Relaxed structures: Pbcm CaNb2O4(100) on F-43m CdS(100)

1 cell of CaNb2O4(100) on 4 of CdS(100), with [001] along [001]; the film is strained by +0.5% and −1.3% in the plane and +0.2% along its normal. The learned potential PET-MAD placed the film on the substrate, for up to three pairs of terminations. DFT then relaxed up to 6 Å on each side of the interface, with the rest of the substrate held and the rest of the film rigid, and the same atoms of each slab alone.

The interface (20 Ca, 32 Cd, 40 Nb, 80 O and 32 S atoms), relaxed in r2SCAN+rVV10:
204
Lattice="4.1451 4.1451 0 -8.2902 8.2902 0 0 0 64" pbc="T T F"
Cd 0.002 8.282 7.616
Cd -4.143 12.427 7.616
S -1.817 4.143 7.817
S 1.823 4.144 7.82
S -5.963 8.288 7.817
S -2.323 8.289 7.82
Cd -2.072 2.071 9.31
Cd -6.217 6.216 9.31
Cd -2.072 6.214 9.307
Cd -6.217 10.359 9.307
S 0.001 2.061 10.793
S -4.144 6.206 10.793
S 0 6.23 10.792
S -4.145 10.375 10.792
Cd 0 0 12.242
Cd -4.145 4.145 12.242
Cd 0 4.145 12.242
Cd -4.145 8.29 12.242
S -2.072 4.145 13.708
S 2.072 4.145 13.708
S -6.218 8.29 13.708
S -2.072 8.29 13.708
Cd -2.072 2.072 15.173
Cd 2.072 2.072 15.173
Cd -6.218 6.218 15.173
Cd -2.072 6.218 15.173
S 0 2.072 16.639
S -4.145 6.218 16.639
S 0 6.218 16.639
S -4.145 10.363 16.639
Cd 0 0 18.104
Cd -4.145 4.145 18.104
Cd 0 4.145 18.104
Cd -4.145 8.29 18.104
S -2.072 4.145 19.57
S 2.072 4.145 19.57
S -6.218 8.29 19.57
S -2.072 8.29 19.57
Cd -2.072 2.072 21.035
Cd 2.072 2.072 21.035
Cd -6.218 6.218 21.035
Cd -2.072 6.218 21.035
S 0 2.072 22.501
S -4.145 6.218 22.501
S 0 6.218 22.501
S -4.145 10.363 22.501
Cd 0 0 23.966
Cd -4.145 4.145 23.966
Cd 0 4.145 23.966
Cd -4.145 8.29 23.966
S 2.016 4.278 25.326
S -6.168 8.254 25.395
S -2.118 4.123 25.477
S -2.062 7.947 25.476
Cd 1.808 2.204 26.688
Cd 1.51 6.268 26.905
Cd -2.182 5.956 27.206
Cd -1.837 9.364 27.442
Cd -5.436 8.179 27.93
S -3.894 10.811 27.932
S -0.435 1.629 27.974
Cd 0.534 3.824 28.79
S -4.146 6.182 28.787
S -0.183 6.182 28.781
Nb -7.755 8.422 29.82
Nb -5.569 10.441 29.805
O 0.73 2.054 30.612
O 2.738 4.146 30.608
O -5.848 8.579 30.72
O -3.724 10.681 30.737
Ca -4.588 7.244 32.022
Ca 1.421 5.46 32.053
Nb -6.773 9.522 32.309
Nb -4.663 11.555 32.306
O -0.481 1.101 33.106
O 1.638 3.216 33.108
O -2.734 3.374 33.09
O -4.614 5.224 33.091
O -0.665 5.442 33.088
O -2.535 7.309 33.084
O -4.824 9.586 33.146
O -6.848 7.559 33.152
Nb -2.67 5.374 33.831
Nb -0.535 7.381 33.828
Ca -0.536 3.262 34.001
Ca -2.668 9.514 33.997
Nb -7.822 8.474 34.826
Nb -5.748 10.546 34.825
O -1.772 4.479 35.499
O -3.549 6.255 35.526
O 0.331 6.521 35.532
O -1.444 8.294 35.49
O 0.577 2.145 35.641
O -3.788 10.652 35.639
O 2.686 4.179 35.672
O -5.9 8.621 35.676
Nb -3.682 4.319 36.357
Nb -1.609 6.392 36.356
Ca -4.687 7.395 37.148
Ca 1.468 5.393 37.15
Nb -6.826 9.54 37.311
Nb -4.68 11.535 37.31
O -2.718 3.402 38.062
O -4.644 5.24 38.059
O -0.692 5.429 38.062
O -2.523 7.356 38.056
O -0.498 1.097 38.153
O 1.622 3.213 38.154
O -6.863 7.545 38.156
O -4.838 9.574 38.157
Nb -2.682 5.394 38.905
Nb -0.535 7.39 38.906
Ca -0.542 3.25 39.067
Ca -2.678 9.535 39.067
Nb -7.825 8.465 39.858
Nb -5.753 10.539 39.859
O -1.756 4.467 40.563
O -3.57 6.28 40.585
O 0.354 6.508 40.589
O -1.461 8.32 40.557
O 0.577 2.134 40.683
O 2.685 4.177 40.711
O -5.9 8.613 40.712
O -3.79 10.652 40.688
Nb -3.682 4.319 41.414
Nb -1.609 6.392 41.413
Ca 1.468 5.393 42.207
Ca -4.687 7.395 42.204
Nb -6.826 9.54 42.368
Nb -4.68 11.535 42.367
O -2.718 3.402 43.119
O -4.644 5.24 43.116
O -0.692 5.429 43.119
O -2.523 7.356 43.113
O -0.498 1.097 43.21
O 1.622 3.213 43.211
O -6.863 7.545 43.213
O -4.838 9.574 43.214
Nb -2.682 5.394 43.962
Nb -0.535 7.39 43.962
Ca -0.542 3.25 44.124
Ca -2.678 9.535 44.124
Nb -7.825 8.465 44.915
Nb -5.753 10.539 44.916
O -1.756 4.467 45.62
O -3.57 6.28 45.642
O 0.354 6.508 45.646
O -1.461 8.32 45.614
O 0.577 2.134 45.739
O -3.79 10.652 45.744
O 2.685 4.177 45.767
O -5.9 8.613 45.769
Nb -3.682 4.319 46.471
Nb -1.609 6.392 46.47
Ca 1.468 5.393 47.264
Ca -4.687 7.395 47.261
Nb -6.826 9.54 47.425
Nb -4.68 11.535 47.424
O -2.718 3.402 48.176
O -4.644 5.24 48.172
O -0.692 5.429 48.176
O -2.523 7.356 48.17
O -0.498 1.097 48.267
O 1.622 3.213 48.267
O -6.863 7.545 48.27
O -4.838 9.574 48.271
Nb -2.682 5.394 49.019
Nb -0.535 7.39 49.019
Ca -0.542 3.25 49.181
Ca -2.678 9.535 49.181
Nb -7.825 8.465 49.972
Nb -5.753 10.539 49.973
O -1.753 4.468 50.684
O -3.567 6.283 50.692
O 0.355 6.505 50.693
O -1.46 8.32 50.682
O 0.586 2.127 50.802
O 2.689 4.172 50.812
O -5.901 8.618 50.813
O -3.799 10.659 50.805
Nb -3.68 4.321 51.517
Nb -1.608 6.393 51.517
Ca 1.477 5.385 52.313
Ca -4.691 7.408 52.31
Nb -6.823 9.538 52.463
Nb -4.681 11.541 52.464
O -0.483 1.107 53.235
O 1.604 3.198 53.234
O -2.724 3.413 53.245
O -4.63 5.234 53.242
O -0.694 5.443 53.245
O -2.516 7.348 53.242
O -6.875 7.534 53.234
O -4.822 9.588 53.234
Nb -2.665 5.384 54.066
Nb -0.543 7.408 54.066
Ca -2.728 9.588 54.145
Ca -0.485 3.197 54.151
O -1.697 4.419 55.79
O -3.55 6.274 55.81
O 0.344 6.524 55.811
O -1.511 8.379 55.792
Nb -3.677 4.327 56.44
Nb -1.604 6.4 56.44

The strained slab of Pbcm CaNb2O4(100) alone (20 Ca, 40 Nb and 80 O atoms), relaxed in r2SCAN+rVV10:
140
Lattice="4.1451 4.1451 0 -8.2902 8.2902 0 0 0 40.32" pbc="T T F"
Nb -7.942 8.433 6.869
Nb -5.87 10.505 6.869
O 0.486 2.076 7.557
O 2.53 4.178 7.62
O -5.98 8.542 7.619
O -3.936 10.644 7.556
Ca 1.324 5.382 9.188
Ca -4.775 7.335 9.186
Nb -6.934 9.497 9.266
Nb -4.806 11.513 9.266
O -0.615 1.056 10.117
O 1.506 3.177 10.117
O -2.86 3.358 10.085
O -4.737 5.214 10.084
O -0.798 5.42 10.085
O -2.654 7.297 10.084
O -6.98 7.518 10.117
O -4.956 9.542 10.117
Nb -2.793 5.354 10.832
Nb -0.658 7.364 10.832
Ca -0.663 3.225 11.007
Ca -2.788 9.495 11.006
Nb -7.943 8.432 11.811
Nb -5.87 10.505 11.81
O -1.889 4.449 12.492
O -3.669 6.228 12.521
O 0.216 6.489 12.522
O -1.563 8.268 12.491
O 0.459 2.104 12.628
O -3.909 10.616 12.628
O 2.568 4.139 12.66
O -6.018 8.581 12.66
Nb -3.799 4.287 13.352
Nb -1.726 6.359 13.352
Ca 1.351 5.36 14.146
Ca -4.804 7.362 14.143
Nb -6.943 9.507 14.306
Nb -4.797 11.502 14.306
O -0.615 1.064 15.149
O 1.505 3.18 15.149
O -2.835 3.37 15.058
O -4.761 5.207 15.054
O -0.809 5.396 15.057
O -2.64 7.323 15.052
O -6.98 7.512 15.151
O -4.955 9.541 15.153
Nb -2.799 5.361 15.9
Nb -0.652 7.357 15.901
Ca -0.659 3.217 16.062
Ca -2.796 9.502 16.062
Nb -7.942 8.432 16.854
Nb -5.87 10.506 16.855
O -1.873 4.434 17.558
O -3.687 6.247 17.581
O 0.237 6.475 17.584
O -1.578 8.287 17.552
O 0.46 2.102 17.678
O 2.568 4.144 17.706
O -6.017 8.58 17.707
O -3.907 10.619 17.683
Nb -3.799 4.287 18.409
Nb -1.726 6.359 18.409
Ca 1.351 5.36 19.202
Ca -4.804 7.362 19.2
Nb -6.943 9.507 19.363
Nb -4.797 11.502 19.363
O -2.835 3.37 20.114
O -4.761 5.207 20.111
O -0.809 5.396 20.114
O -2.64 7.323 20.108
O -0.615 1.064 20.205
O 1.505 3.18 20.206
O -6.98 7.512 20.208
O -4.955 9.541 20.209
Nb -2.799 5.361 20.957
Nb -0.652 7.357 20.958
Ca -0.659 3.217 21.119
Ca -2.796 9.502 21.119
Nb -7.942 8.432 21.911
Nb -5.87 10.506 21.912
O -1.873 4.434 22.615
O -3.687 6.247 22.637
O 0.237 6.475 22.641
O -1.578 8.287 22.609
O 0.46 2.102 22.735
O -3.907 10.619 22.74
O 2.568 4.144 22.763
O -6.017 8.58 22.764
Nb -3.799 4.287 23.466
Nb -1.726 6.359 23.465
Ca 1.351 5.36 24.259
Ca -4.804 7.362 24.256
Nb -6.943 9.507 24.42
Nb -4.797 11.502 24.419
O -2.835 3.37 25.171
O -4.761 5.207 25.168
O -0.809 5.396 25.171
O -2.64 7.323 25.165
O -0.615 1.064 25.262
O 1.505 3.18 25.263
O -6.98 7.512 25.265
O -4.955 9.541 25.266
Nb -2.799 5.361 26.014
Nb -0.652 7.357 26.015
Ca -0.659 3.217 26.176
Ca -2.796 9.502 26.176
Nb -7.942 8.432 26.968
Nb -5.87 10.506 26.968
O -1.87 4.435 27.68
O -3.684 6.25 27.687
O 0.238 6.473 27.688
O -1.577 8.288 27.677
O 0.469 2.094 27.798
O 2.572 4.139 27.808
O -6.018 8.586 27.808
O -3.916 10.627 27.801
Nb -3.797 4.288 28.512
Nb -1.725 6.36 28.513
Ca 1.36 5.352 29.308
Ca -4.808 7.375 29.305
Nb -6.941 9.505 29.459
Nb -4.798 11.508 29.459
O -0.601 1.074 30.231
O 1.487 3.166 30.23
O -2.842 3.38 30.24
O -4.747 5.202 30.237
O -0.811 5.41 30.24
O -2.633 7.315 30.237
O -6.992 7.501 30.229
O -4.939 9.555 30.23
Ca -0.602 3.165 31.146
Nb -2.782 5.351 31.061
Nb -0.66 7.375 31.061
Ca -2.845 9.555 31.14
O -1.814 4.386 32.785
O -3.667 6.241 32.806
O 0.227 6.491 32.806
O -1.629 8.347 32.787
Nb -3.794 4.294 33.435
Nb -1.721 6.367 33.435

The interface (20 Ca, 32 Cd, 40 Nb, 80 O and 32 S atoms), relaxed in r2SCAN+rVV10:
204
Lattice="4.1451 4.1451 0 -8.2902 8.2902 0 0 0 64.8" pbc="T T F"
S 1.972 4.136 6.754
S -2.173 8.281 6.754
Cd 2.097 2.537 8.513
Cd 2.101 5.748 8.501
Cd -2.048 6.682 8.513
Cd -2.044 9.894 8.501
S 0.008 2.068 9.916
S -4.137 6.213 9.916
S 0.016 6.221 9.912
S -4.129 10.366 9.912
Cd -4.126 4.144 11.389
Cd -0.021 4.146 11.384
Cd -8.271 8.289 11.389
Cd -4.167 8.291 11.384
S -2.072 4.145 12.842
S 2.072 4.145 12.842
S -6.218 8.29 12.842
S -2.072 8.29 12.842
Cd -2.072 2.072 14.308
Cd 2.072 2.072 14.308
Cd -6.218 6.218 14.308
Cd -2.072 6.218 14.308
S 0 2.072 15.773
S -4.145 6.218 15.773
S 0 6.218 15.773
S -4.145 10.363 15.773
Cd 0 0 17.239
Cd -4.145 4.145 17.239
Cd 0 4.145 17.239
Cd -4.145 8.29 17.239
S -2.072 4.145 18.704
S 2.072 4.145 18.704
S -6.218 8.29 18.704
S -2.072 8.29 18.704
Cd -2.072 2.072 20.17
Cd 2.072 2.072 20.17
Cd -6.218 6.218 20.17
Cd -2.072 6.218 20.17
S 0 2.072 21.635
S -4.145 6.218 21.635
S 0 6.218 21.635
S -4.145 10.363 21.635
Cd 0 0 23.101
Cd -4.145 4.145 23.101
Cd 0 4.145 23.101
Cd -4.145 8.29 23.101
S -2.072 4.145 24.566
S 2.072 4.145 24.566
S -6.218 8.29 24.566
S -2.072 8.29 24.566
Cd -2.221 6.229 25.964
Cd -6.098 10.367 26.011
Cd -1.81 2.065 26.056
Cd -2.175 10.361 26.067
S -0.02 6.08 27.195
S 0.226 2.034 27.544
S -4.221 6.46 27.575
S -4.167 10.439 27.675
Cd -3.905 4.139 28.172
Cd 0.815 4.268 28.862
Cd -5.147 8.61 29.009
Cd 3.662 4.291 29.418
S -1.967 3.416 29.615
S -6.635 7.966 30.769
Nb 1.61 5.822 31.348
Nb -0.452 3.771 31.491
O -0.552 1.829 32.177
O 1.47 3.887 32.184
O -0.262 5.677 32.251
O -2.346 3.584 32.351
Ca -7.383 8.749 33.408
Ca -1.459 6.911 33.804
Nb -1.417 2.684 33.9
Nb 0.704 4.726 33.896
O 0.57 2.751 34.692
O -1.251 4.657 34.745
O 2.67 4.86 34.691
O 0.769 6.681 34.748
O -3.548 6.916 34.703
O -5.404 8.793 34.676
O -1.465 8.999 34.703
O -3.335 10.865 34.672
Nb -5.556 6.861 35.426
Nb -3.416 8.868 35.429
Ca -3.424 4.724 35.619
Ca -5.533 10.988 35.565
Nb -0.328 3.692 36.42
Nb 1.741 5.765 36.422
O -4.644 5.945 37.092
O -6.417 7.718 37.13
O -2.536 7.983 37.125
O -4.315 9.762 37.092
O -2.292 3.586 37.236
O 1.633 3.805 37.231
O -0.48 1.773 37.27
O -0.184 5.621 37.268
Nb -4.477 7.848 37.954
Nb -2.405 9.921 37.955
Ca -1.4 6.849 38.748
Ca -7.555 8.851 38.745
Nb -1.404 2.706 38.909
Nb 0.742 4.702 38.908
O -3.56 6.886 39.66
O -5.391 8.812 39.654
O -1.441 9.004 39.66
O -3.367 10.842 39.657
O 0.584 2.74 39.755
O -1.246 4.669 39.752
O 2.704 4.856 39.754
O 0.779 6.698 39.751
Nb -5.55 6.85 40.503
Nb -3.403 8.846 40.503
Ca -3.41 4.706 40.665
Ca -5.546 10.992 40.664
Nb -0.331 3.705 41.457
Nb 1.742 5.777 41.456
O -4.623 5.924 42.161
O -6.437 7.737 42.183
O -2.514 7.965 42.187
O -4.329 9.776 42.155
O -0.478 1.779 42.309
O -2.291 3.591 42.28
O 1.632 3.818 42.285
O -0.183 5.633 42.308
Nb -4.477 7.848 43.011
Nb -2.405 9.921 43.012
Ca -1.4 6.849 43.805
Ca -7.555 8.851 43.802
Nb -1.404 2.706 43.966
Nb 0.742 4.702 43.965
O -3.56 6.886 44.717
O -5.391 8.812 44.711
O -1.441 9.004 44.717
O -3.367 10.842 44.713
O 0.584 2.74 44.812
O -1.246 4.669 44.808
O 2.704 4.856 44.81
O 0.779 6.698 44.808
Nb -5.55 6.85 45.56
Nb -3.403 8.846 45.56
Ca -3.41 4.706 45.721
Ca -5.546 10.992 45.721
Nb -0.331 3.705 46.514
Nb 1.742 5.777 46.513
O -4.623 5.924 47.218
O -6.437 7.737 47.24
O -2.514 7.965 47.243
O -4.329 9.776 47.212
O -2.291 3.591 47.337
O 1.632 3.818 47.342
O -0.478 1.779 47.366
O -0.183 5.633 47.365
Nb -4.477 7.848 48.068
Nb -2.405 9.921 48.069
Ca -1.4 6.849 48.862
Ca -7.555 8.851 48.859
Nb -1.404 2.706 49.023
Nb 0.742 4.702 49.022
O -3.56 6.886 49.773
O -5.391 8.812 49.768
O -1.441 9.004 49.774
O -3.367 10.842 49.77
O 0.584 2.74 49.869
O -1.246 4.669 49.865
O 2.704 4.856 49.867
O 0.779 6.698 49.865
Nb -5.55 6.85 50.617
Nb -3.403 8.846 50.617
Ca -3.41 4.706 50.778
Ca -5.546 10.992 50.778
Nb -0.331 3.705 51.571
Nb 1.742 5.777 51.57
O -4.621 5.924 52.282
O -6.435 7.739 52.289
O -2.513 7.962 52.291
O -4.328 9.777 52.28
O -0.479 1.785 52.41
O -2.282 3.583 52.4
O 1.624 3.826 52.403
O -0.178 5.628 52.41
Nb -4.476 7.849 53.115
Nb -2.403 9.922 53.115
Ca -1.391 6.841 53.91
Ca -7.559 8.864 53.907
Nb -1.401 2.704 54.061
Nb 0.741 4.707 54.062
O 0.6 2.754 54.832
O -1.264 4.655 54.832
O 2.692 4.845 54.831
O 0.794 6.708 54.833
O -3.562 6.899 54.842
O -5.384 8.805 54.84
O -1.447 9.014 54.842
O -3.353 10.836 54.84
Ca 2.694 2.754 55.742
Ca -3.353 4.654 55.748
Nb -5.533 6.841 55.663
Nb -3.411 8.865 55.664
O -4.565 5.875 57.387
O -6.418 7.73 57.408
O -2.523 7.98 57.409
O -4.379 9.836 57.39
Nb -4.472 7.856 58.038
Nb -2.4 9.928 58.038

The interface (20 Ca, 32 Cd, 40 Nb, 80 O and 32 S atoms), relaxed in r2SCAN+rVV10:
204
Lattice="4.1451 4.1451 0 -8.2902 8.2902 0 0 0 64" pbc="T T F"
Cd 0.002 8.282 7.538
Cd -4.143 12.427 7.538
S -1.817 4.143 7.739
S 1.823 4.144 7.742
S -5.963 8.288 7.739
S -2.323 8.289 7.742
Cd -2.072 2.071 9.232
Cd -6.217 6.216 9.232
Cd -2.072 6.214 9.229
Cd -6.217 10.359 9.229
S 0.001 2.061 10.715
S -4.144 6.206 10.715
S 0 6.23 10.714
S -4.145 10.375 10.714
Cd 0 0 12.164
Cd -4.145 4.145 12.164
Cd 0 4.145 12.164
Cd -4.145 8.29 12.164
S -2.072 4.145 13.63
S 2.072 4.145 13.63
S -6.218 8.29 13.63
S -2.072 8.29 13.63
Cd -2.072 2.072 15.095
Cd 2.072 2.072 15.095
Cd -6.218 6.218 15.095
Cd -2.072 6.218 15.095
S 0 2.072 16.561
S -4.145 6.218 16.561
S 0 6.218 16.561
S -4.145 10.363 16.561
Cd 0 0 18.026
Cd -4.145 4.145 18.026
Cd 0 4.145 18.026
Cd -4.145 8.29 18.026
S -2.072 4.145 19.492
S 2.072 4.145 19.492
S -6.218 8.29 19.492
S -2.072 8.29 19.492
Cd -2.072 2.072 20.957
Cd 2.072 2.072 20.957
Cd -6.218 6.218 20.957
Cd -2.072 6.218 20.957
S 0 2.072 22.423
S -4.145 6.218 22.423
S 0 6.218 22.423
S -4.145 10.363 22.423
Cd 0 0 23.889
Cd -4.145 4.145 23.889
Cd 0 4.145 23.889
Cd -4.145 8.29 23.889
S 2.039 4.201 25.343
S -2.089 4.387 25.338
S -6.168 8.317 25.303
S -2.075 8.2 25.415
Cd 1.784 6.451 26.643
Cd -5.864 6.122 26.71
Cd 1.913 2.083 26.876
Cd -1.998 6.218 27.159
S -3.568 11.45 28.082
S -0.341 2.198 28.151
Cd -4.739 8.639 28.285
Cd 1.095 4.311 28.49
S -4.113 6.294 28.566
S 0.029 6.538 28.559
Nb -7.428 9.04 29.902
Nb -5.193 11.027 29.882
O 1.125 2.667 30.757
O 3.132 4.71 30.757
O -5.452 9.108 30.758
O -3.293 11.267 30.838
Ca -5.249 6.895 31.599
Ca 0.941 4.945 31.653
Nb -6.302 10.067 32.417
Nb -4.232 12.152 32.427
O -4.077 5.806 33.136
O -0.221 6.097 33.142
O 2.092 3.747 33.207
O -2.289 4.021 33.178
O -2.008 7.89 33.174
O -6.414 8.124 33.218
O 0.068 1.643 33.252
O -4.393 10.238 33.265
Nb -2.152 5.954 33.868
Nb -0.078 8.027 33.869
Ca -1.165 2.893 34.713
Ca -3.143 9.01 34.711
Nb -7.309 9.023 34.906
Nb -5.304 11.163 34.907
O -1.216 5.056 35.614
O -3.097 6.853 35.611
O 0.816 7.086 35.614
O -0.982 8.969 35.611
O 1.027 2.723 35.735
O 3.141 4.837 35.734
O -5.346 9.181 35.738
O -3.317 11.211 35.739
Nb -3.158 4.879 36.467
Nb -1.159 7.029 36.467
Ca 0.98 4.884 36.628
Ca -5.301 7.025 36.628
Nb -6.302 10.1 37.42
Nb -4.23 12.173 37.421
O -4.083 5.809 38.119
O -0.233 6.102 38.125
O -2.047 7.915 38.147
O 2.1 3.769 38.244
O -2.268 3.998 38.151
O -6.413 8.141 38.249
O 0.063 1.666 38.272
O -4.377 10.248 38.273
Nb -2.159 5.954 38.975
Nb -0.087 8.026 38.975
Ca -1.155 2.882 39.769
Ca -3.165 9.029 39.766
Nb -7.303 9.025 39.929
Nb -5.303 11.175 39.929
O -1.195 5.037 40.681
O -3.122 6.875 40.677
O 0.83 7.064 40.68
O -1 8.99 40.675
O 1.025 2.731 40.772
O 3.144 4.847 40.772
O -5.34 9.179 40.774
O -3.315 11.208 40.776
Nb -3.158 4.879 41.524
Nb -1.159 7.029 41.523
Ca 0.98 4.884 41.685
Ca -5.301 7.025 41.685
Nb -6.302 10.1 42.477
Nb -4.23 12.173 42.478
O -2.268 3.998 43.207
O -4.083 5.809 43.175
O -0.233 6.102 43.181
O -2.047 7.915 43.204
O 0.063 1.666 43.329
O 2.1 3.769 43.301
O -6.413 8.141 43.306
O -4.377 10.248 43.33
Nb -2.159 5.954 44.032
Nb -0.087 8.026 44.032
Ca -1.155 2.882 44.825
Ca -3.165 9.029 44.823
Nb -7.303 9.025 44.986
Nb -5.303 11.175 44.986
O -1.195 5.037 45.738
O -3.122 6.875 45.734
O 0.83 7.064 45.737
O -1 8.99 45.731
O 1.025 2.731 45.828
O 3.144 4.847 45.829
O -5.34 9.179 45.831
O -3.315 11.208 45.833
Nb -3.158 4.879 46.581
Nb -1.159 7.029 46.58
Ca 0.98 4.884 46.742
Ca -5.301 7.025 46.742
Nb -6.302 10.1 47.534
Nb -4.23 12.173 47.535
O -4.083 5.809 48.232
O -0.233 6.102 48.238
O -2.268 3.998 48.264
O -2.047 7.915 48.261
O 0.063 1.666 48.386
O 2.1 3.769 48.358
O -6.413 8.141 48.363
O -4.377 10.248 48.387
Nb -2.159 5.954 49.089
Nb -0.087 8.026 49.089
Ca -1.155 2.882 49.882
Ca -3.165 9.029 49.88
Nb -7.303 9.025 50.042
Nb -5.303 11.175 50.043
O -1.197 5.037 50.783
O -3.115 6.877 50.781
O 0.838 7.072 50.783
O -1.005 8.987 50.78
O 1.04 2.722 50.895
O 3.148 4.832 50.896
O -5.354 9.191 50.896
O -3.317 11.225 50.896
Nb -3.162 4.89 51.61
Nb -1.151 7.023 51.61
Ca 0.992 4.881 51.798
Ca -5.308 7.033 51.797
Nb -6.306 10.098 52.601
Nb -4.233 12.17 52.602
O 2.119 3.743 53.331
O -2.275 4.01 53.297
O -4.077 5.811 53.287
O -0.231 6.108 53.289
O -2.031 7.911 53.295
O -6.444 8.158 53.329
O -4.371 10.234 53.345
O 0.051 1.669 53.35
Nb -2.154 5.961 54.107
Nb -0.079 8.032 54.106
Ca -1.107 2.853 54.782
Ca -3.193 9.075 54.778
O -1.236 4.98 55.862
O -3.066 6.95 55.861
O 0.911 7.119 55.861
O -1.064 8.954 55.858
Nb -3.225 4.963 56.52
Nb -1.079 6.968 56.518

The strained slab of Pbcm CaNb2O4(100) alone (20 Ca, 40 Nb and 80 O atoms), relaxed in r2SCAN+rVV10:
140
Lattice="4.1451 4.1451 0 -8.2902 8.2902 0 0 0 40.32" pbc="T T F"
Nb 0.966 0.97 6.881
Nb -5.191 11.273 6.881
O 1.129 2.949 7.615
O 3.133 4.952 7.615
O -5.354 9.295 7.615
O -3.213 11.435 7.615
Ca 1.011 5.073 8.636
Ca -5.233 7.173 8.635
Nb -6.259 10.266 9.309
Nb -4.186 12.338 9.309
O -4.047 5.973 10.032
O -0.188 6.258 10.034
O 2.155 3.925 10.127
O -2.251 4.176 10.074
O -1.986 8.055 10.074
O -6.382 8.316 10.127
O 0.112 1.821 10.153
O -4.34 10.419 10.154
Nb -2.118 6.117 10.786
Nb -0.045 8.189 10.786
Ca -1.132 3.061 11.623
Ca -3.101 9.175 11.623
Nb 3.038 3.04 11.809
Nb -7.268 9.2 11.809
O -1.172 5.217 12.517
O -3.062 7.018 12.516
O 0.856 7.244 12.517
O -0.945 9.136 12.516
O 1.075 2.89 12.634
O 3.185 5.001 12.635
O -5.306 9.348 12.635
O -3.272 11.383 12.635
Nb -3.116 5.043 13.372
Nb -1.117 7.193 13.372
Ca 1.022 5.048 13.534
Ca -5.259 7.189 13.534
Nb -6.261 10.264 14.325
Nb -4.189 12.337 14.326
O -4.041 5.973 15.024
O -0.191 6.266 15.03
O 2.141 3.933 15.15
O -2.227 4.162 15.056
O -2.005 8.079 15.052
O 0.104 1.83 15.177
O -6.371 8.305 15.154
O -4.336 10.412 15.179
Nb -2.117 6.118 15.881
Nb -0.045 8.19 15.88
Ca -1.113 3.046 16.674
Ca -3.123 9.193 16.671
Nb 3.028 3.049 16.835
Nb -7.261 9.189 16.834
O -1.154 5.201 17.586
O -3.08 7.039 17.583
O 0.872 7.228 17.586
O -0.959 9.155 17.58
O 1.066 2.895 17.677
O 3.186 5.011 17.678
O -5.299 9.343 17.68
O -3.274 11.372 17.681
Nb -3.116 5.043 18.429
Nb -1.117 7.193 18.429
Ca 1.022 5.048 18.591
Ca -5.259 7.189 18.591
Nb -6.261 10.264 19.382
Nb -4.189 12.337 19.383
O -2.227 4.162 20.113
O -4.041 5.973 20.081
O -0.191 6.266 20.087
O -2.005 8.079 20.109
O 0.104 1.83 20.234
O 2.141 3.933 20.206
O -6.371 8.305 20.211
O -4.336 10.412 20.235
Nb -2.117 6.118 20.938
Nb -0.045 8.19 20.937
Ca -1.113 3.046 21.731
Ca -3.123 9.193 21.728
Nb 3.028 3.049 21.892
Nb -7.261 9.189 21.891
O -1.154 5.201 22.643
O -3.08 7.039 22.639
O 0.872 7.228 22.643
O -0.959 9.155 22.637
O 1.066 2.895 22.734
O 3.186 5.011 22.735
O -5.299 9.343 22.737
O -3.274 11.372 22.738
Nb -3.116 5.043 23.486
Nb -1.117 7.193 23.486
Ca 1.022 5.048 23.648
Ca -5.259 7.189 23.648
Nb -6.261 10.264 24.439
Nb -4.189 12.337 24.44
O -4.041 5.973 25.138
O -0.191 6.266 25.144
O -2.227 4.162 25.17
O -2.005 8.079 25.166
O 0.104 1.83 25.291
O 2.141 3.933 25.263
O -6.371 8.305 25.268
O -4.336 10.412 25.292
Nb -2.117 6.118 25.995
Nb -0.045 8.19 25.994
Ca -1.113 3.046 26.788
Ca -3.123 9.193 26.785
Nb 3.028 3.049 26.949
Nb -7.261 9.189 26.948
O -1.155 5.201 27.689
O -3.073 7.041 27.687
O 0.879 7.236 27.689
O -0.963 9.151 27.685
O 1.081 2.886 27.801
O 3.19 4.996 27.801
O -5.312 9.355 27.801
O -3.276 11.389 27.801
Nb -3.121 5.054 28.515
Nb -1.109 7.187 28.515
Ca 1.033 5.045 28.703
Ca -5.266 7.197 28.703
Nb -6.264 10.262 29.507
Nb -4.192 12.334 29.508
O 2.161 3.907 30.236
O -2.233 4.174 30.202
O -4.035 5.975 30.193
O -0.189 6.272 30.195
O -1.989 8.075 30.201
O -6.402 8.322 30.235
O 0.093 1.833 30.256
O -4.329 10.398 30.25
Nb -2.112 6.125 31.012
Nb -0.038 8.196 31.012
Ca -1.066 3.017 31.687
Ca -3.151 9.239 31.684
O -1.194 5.144 32.767
O -3.025 7.115 32.767
O 0.952 7.284 32.767
O -1.022 9.118 32.764
Nb -3.183 5.127 33.425
Nb -1.038 7.133 33.423
